Relaxed crystal structures

Ba2AgIO6 (Fm-3m), relaxed in r2SCAN+rVV10:
{"group": "Fm-3m", "cell": {"a": 8.422}, "sites": [["Ba", "8c", 0.25, 0.25, 0.25], ["Ag", "4b", 0.5, 0.5, 0.5], ["I", "4a", 0, 0, 0], ["O", "24e", 0.2247, 0, 0]]}

SbIO6 (P312), relaxed in r2SCAN+rVV10:
{"group": "P312", "cell": {"a": 5.173, "c": 4.929}, "sites": [["I", "1d", "1/3", "2/3", 0.5], ["Sb", "1f", "2/3", "1/3", 0.5], ["O", "6l", 0.3683, 0.3836, 0.2815]]}

AgGeIO6 (P312), relaxed in r2SCAN+rVV10:
{"group": "P312", "cell": {"a": 5.028, "c": 5.184}, "sites": [["Ag", "1a", 0, 0, 0], ["I", "1d", "1/3", "2/3", 0.5], ["Ge", "1f", "2/3", "1/3", 0.5], ["O", "6l", 0.3768, 0.3776, 0.2952]]}

LiPbIO6 (P312), relaxed in r2SCAN+rVV10:
{"group": "P312", "cell": {"a": 5.35, "c": 4.65}, "sites": [["Li", "1a", 0, 0, 0], ["I", "1d", "1/3", "2/3", 0.5], ["Pb", "1f", "2/3", "1/3", 0.5], ["O", "6l", 0.3403, 0.3787, 0.2682]]}

HgGaIO6 (P312), relaxed in r2SCAN+rVV10:
{"group": "P312", "cell": {"a": 5.118, "c": 4.91}, "sites": [["Hg", "1a", 0, 0, 0], ["I", "1d", "1/3", "2/3", 0.5], ["Ga", "1f", "2/3", "1/3", 0.5], ["O", "6l", 0.3667, 0.3793, 0.2841]]}

LiSnIO6 (P312), relaxed in r2SCAN+rVV10:
{"group": "P312", "cell": {"a": 4.929, "c": 4.468}, "sites": [["Sn", "1a", 0, 0, 0], ["I", "1d", "1/3", "2/3", 0.5], ["Li", "1f", "2/3", "1/3", 0.5], ["O", "6l", 0.3385, 0.3545, 0.264]]}

ZnInIO6 (P312), relaxed in r2SCAN+rVV10:
{"group": "P312", "cell": {"a": 5.126, "c": 4.557}, "sites": [["In", "1a", 0, 0, 0], ["I", "1d", "1/3", "2/3", 0.5], ["Zn", "1f", "2/3", "1/3", 0.5], ["O", "6l", 0.3405, 0.366, 0.2684]]}

MgGaIO6 (P312), relaxed in r2SCAN+rVV10:
{"group": "P312", "cell": {"a": 4.973, "c": 4.311}, "sites": [["Ga", "1a", 0, 0, 0], ["I", "1d", "1/3", "2/3", 0.5], ["Mg", "1f", "2/3", "1/3", 0.5], ["O", "6l", 0.33, 0.3495, 0.2579]]}

MgGaIO6 (P312), relaxed in r2SCAN+rVV10:
{"group": "P312", "cell": {"a": 4.994, "c": 4.512}, "sites": [["Mg", "1a", 0, 0, 0], ["I", "1d", "1/3", "2/3", 0.5], ["Ga", "1f", "2/3", "1/3", 0.5], ["O", "6l", 0.3478, 0.3609, 0.2684]]}

TlMgIO6 (P312), relaxed in r2SCAN:
{"group": "P312", "cell": {"a": 5.185, "c": 4.689}, "sites": [["Tl", "1a", 0, 0, 0], ["I", "1d", "1/3", "2/3", 0.5], ["Mg", "1f", "2/3", "1/3", 0.5], ["O", "6l", 0.3511, 0.3741, 0.2763]]}

ZnInIO6 (P-31c), relaxed in r2SCAN+rVV10:
{"group": "P-31c", "cell": {"a": 5.144, "c": 9.026}, "sites": [["In", "2b", 0, 0, 0], ["I", "2c", "1/3", "2/3", 0.25], ["Zn", "2d", "2/3", "1/3", 0.25], ["O", "12i", 0.34, 0.3676, 0.1329]]}

ZnInIO6 (P42nm), relaxed in r2SCAN+rVV10:
{"group": "P4_2nm", "cell": {"a": 4.722, "c": 9.357}, "sites": [["I", "2a", 0, 0, 0], ["Zn", "2a", 0, 0, 0.3346], ["In", "2a", 0, 0, 0.664], ["O", "4c", 0.282, 0.282, 0.9964], ["O", "4c", 0.3087, 0.3087, 0.3513], ["O", "4c", 0.3165, 0.3165, 0.6532]]}
